Relaxed structures: R32 Ni3S2(01-12) on Pm-3m CsCl(110)

1 cell of Ni3S2(01-12) on 1 of CsCl(110), with [01-1-1] along [001]; the film is strained by +2.3% and +1.8% in the plane and −1.8% along its normal. The learned potential PET-MAD placed the film on the substrate, for up to three pairs of terminations. DFT then relaxed up to 6 Å on each side of the interface, with the rest of the substrate held and the rest of the film rigid, and the same atoms of each slab alone.

The interface (7 Cl, 7 Cs, 15 Ni and 10 S atoms), relaxed in r2SCAN+rVV10:
39
Lattice="4.0925 0 0 0 5.7877 0 0 0 46.08" pbc="T T F"
Cs 0.004 -0.001 7.053
Cl 2.047 2.89 7.073
Cl 2.044 0.001 9.919
Cs 0.008 2.9 9.941
Cs 0 0 12.852
Cl 2.046 2.894 12.852
Cl 2.046 0 15.746
Cs 0 2.894 15.746
Cs 0 0 18.64
Cl 2.046 2.894 18.64
Cs 4.092 2.895 21.521
Cl 2.057 5.784 21.557
Cl 2.032 2.878 24.366
Cs 0.049 0.039 24.517
Ni 2.358 2.575 26.609
S 3.774 3.995 27.332
S 2.003 0.826 27.678
Ni 0.276 2.066 28.125
Ni 1.593 4.431 28.175
Ni 3.496 5.661 28.931
Ni 2.331 2.103 29.564
S 0.309 1.38 30.334
S 2.411 4.252 30.358
Ni 0.401 4.998 31.03
Ni 3.437 2.799 31.731
Ni 2.402 4.981 32.45
S 2.453 1.356 33.146
S 0.371 4.251 33.121
Ni 0.422 2.088 33.817
Ni 3.508 5.685 34.55
Ni 2.459 2.101 35.24
S 0.436 1.359 35.901
S 2.566 4.26 35.974
Ni 0.564 4.991 36.667
Ni 3.538 2.797 37.316
Ni 2.658 5.002 38.167
S 0.602 4.136 38.684
S 2.945 1.294 38.907
Ni 0.952 2.008 39.024

The slab of Pm-3m CsCl(110) alone (7 Cl and 7 Cs atoms), relaxed in r2SCAN+rVV10:
14
Lattice="4.0925 0 0 0 5.7877 0 0 0 30.72" pbc="T T F"
Cs 0.004 -0.001 6.663
Cl 2.047 2.89 6.684
Cl 2.044 0.001 9.53
Cs 0.008 2.9 9.552
Cs 0 0 12.463
Cl 2.046 2.894 12.463
Cl 2.046 0 15.356
Cs 0 2.894 15.356
Cs 0 0 18.25
Cl 2.046 2.894 18.25
Cl 2.046 0 21.179
Cs 4.091 2.894 21.172
Cl 2.053 2.898 24.041
Cs 0.008 0.003 24.057

The strained slab of R32 Ni3S2(01-12) alone (15 Ni and 10 S atoms), relaxed in r2SCAN+rVV10:
25
Lattice="4.0925 0 0 0 5.7877 0 0 0 25.6" pbc="T T F"
S 0.315 3.638 6.677
Ni 2.403 2.904 7.031
S 2.237 0.789 7.463
Ni 0.355 1.85 7.977
Ni 1.325 4.646 8.271
Ni 3.357 5.728 9.021
Ni 2.357 2.174 9.508
S 0.346 1.403 10.249
S 2.385 4.257 10.263
Ni 0.41 5.03 10.973
Ni 3.461 2.804 11.654
Ni 2.426 4.986 12.373
S 0.395 4.255 13.044
S 2.477 1.36 13.069
Ni 0.446 2.092 13.74
Ni 3.532 5.689 14.473
Ni 2.483 2.105 15.163
S 0.46 1.363 15.823
S 2.59 4.264 15.897
Ni 0.587 4.995 16.59
Ni 3.562 2.802 17.238
Ni 2.682 5.007 18.089
S 0.626 4.141 18.607
S 2.969 1.298 18.83
Ni 0.976 2.012 18.947

The interface (7 Cl, 7 Cs, 15 Ni and 10 S atoms), relaxed in r2SCAN+rVV10:
39
Lattice="4.0925 0 0 0 5.7877 0 0 0 46.08" pbc="T T F"
Cs 0.004 -0.001 6.792
Cl 2.047 2.89 6.813
Cl 2.044 0.001 9.659
Cs 0.008 2.9 9.68
Cs 0 0 12.591
Cl 2.046 2.894 12.591
Cl 2.046 0 15.485
Cs 0 2.894 15.485
Cs 0 0 18.379
Cl 2.046 2.894 18.379
Cs 0.008 2.874 21.28
Cl 2.06 5.764 21.286
Cl 2.05 2.808 24.157
Cs 0.036 5.726 24.228
Ni 2.103 3.047 26.455
S 0.067 2.42 27.051
S 2.167 5.226 27.121
Ni 0.085 0.299 27.743
Ni 3.176 3.804 28.484
Ni 2.135 0.222 29.185
S 2.198 2.364 29.918
S 0.105 5.272 29.864
Ni 0.17 3.119 30.573
Ni 3.226 0.919 31.285
Ni 2.201 3.118 32.007
S 0.17 2.388 32.678
S 2.251 5.28 32.702
Ni 0.22 0.224 33.374
Ni 3.275 3.83 34.092
Ni 2.248 0.234 34.802
S 2.363 2.387 35.519
S 0.217 5.28 35.462
Ni 0.341 3.101 36.191
Ni 3.287 0.866 36.921
Ni 2.445 3.107 37.704
S 0.492 2.18 38.175
Ni 1.065 0.178 38.279
S 2.958 5.156 38.615
Ni 0.394 3.905 39.255

The strained slab of R32 Ni3S2(01-12) alone (15 Ni and 10 S atoms), relaxed in r2SCAN+rVV10:
25
Lattice="4.0925 0 0 0 5.7877 0 0 0 25.6" pbc="T T F"
S 3.563 2.108 6.642
Ni 1.445 2.859 6.944
S 2.011 4.974 6.88
Ni 0.026 0.137 7.419
Ni 3.269 3.7 8.254
Ni 2.126 0.173 8.871
S 0.124 5.239 9.602
S 2.233 2.339 9.687
Ni 0.229 3.095 10.357
Ni 3.248 0.873 11.02
Ni 2.242 3.078 11.772
S 0.211 2.347 12.443
S 2.293 5.24 12.468
Ni 0.261 0.184 13.139
Ni 3.317 3.789 13.858
Ni 2.29 0.193 14.568
S 0.259 5.239 15.228
S 2.404 2.346 15.284
Ni 0.383 3.061 15.957
Ni 3.329 0.826 16.687
Ni 2.487 3.067 17.47
S 0.533 2.139 17.941
Ni 1.107 0.138 18.044
S 3 5.116 18.38
Ni 0.436 3.865 19.021

The interface (7 Cl, 7 Cs, 15 Ni and 10 S atoms), relaxed in r2SCAN+rVV10:
39
Lattice="4.0925 0 0 0 5.7877 0 0 0 48" pbc="T T F"
Cs 0.004 -0.001 6.982
Cl 2.047 2.89 7.002
Cl 2.044 0.001 9.848
Cs 0.008 2.9 9.87
Cs 0 0 12.781
Cl 2.046 2.894 12.781
Cl 2.046 0 15.675
Cs 0 2.894 15.675
Cs 0 0 18.569
Cl 2.046 2.894 18.569
Cl 2.026 0.008 21.494
Cs 4.066 2.895 21.485
Cl 2.021 2.953 24.34
Cs 4.071 5.745 24.387
S 4.027 2.157 27.1
Ni 1.99 2.715 27.62
Ni 0.764 0.869 28.596
Ni 3.972 3.147 29.079
S 1.946 2.382 29.784
S 3.966 5.217 29.836
Ni 1.992 0.211 30.534
Ni 0.953 3.782 31.201
Ni 4.013 0.187 31.933
S 4.088 2.337 32.624
S 1.981 5.221 32.62
Ni 2.057 3.069 33.295
Ni 1.02 0.887 34.014
Ni 4.077 3.069 34.733
S 2.047 2.339 35.404
S 0.035 5.231 35.429
Ni 2.112 0.179 36.108
Ni 1.067 3.786 36.825
Ni 0.059 0.203 37.536
S 0.096 2.355 38.223
S 2.15 5.219 38.194
Ni 2.146 3.177 38.936
Ni 1.347 0.905 39.449
Ni 0.014 2.704 40.343
S 2.066 2.278 40.982

The strained slab of R32 Ni3S2(01-12) alone (15 Ni and 10 S atoms), relaxed in r2SCAN+rVV10:
25
Lattice="4.0925 0 0 0 5.7877 0 0 0 28" pbc="T T F"
S 4.051 2.22 7.048
Ni 2.009 2.734 7.671
Ni 0.745 0.873 8.55
Ni 3.987 3.122 9.085
S 1.953 2.365 9.8
S 3.974 5.209 9.803
Ni 1.985 0.203 10.499
Ni 0.962 3.781 11.189
Ni 4.014 0.18 11.908
S 0.001 2.331 12.608
S 1.985 5.217 12.599
Ni 2.062 3.063 13.279
Ni 1.025 0.88 13.998
Ni 4.082 3.062 14.717
S 2.052 2.332 15.388
S 0.041 5.225 15.413
Ni 2.117 0.172 16.092
Ni 1.072 3.78 16.809
Ni 0.064 0.196 17.52
S 0.101 2.348 18.207
S 2.155 5.212 18.178
Ni 2.151 3.17 18.921
Ni 1.352 0.899 19.433
Ni 0.019 2.698 20.327
S 2.071 2.272 20.966
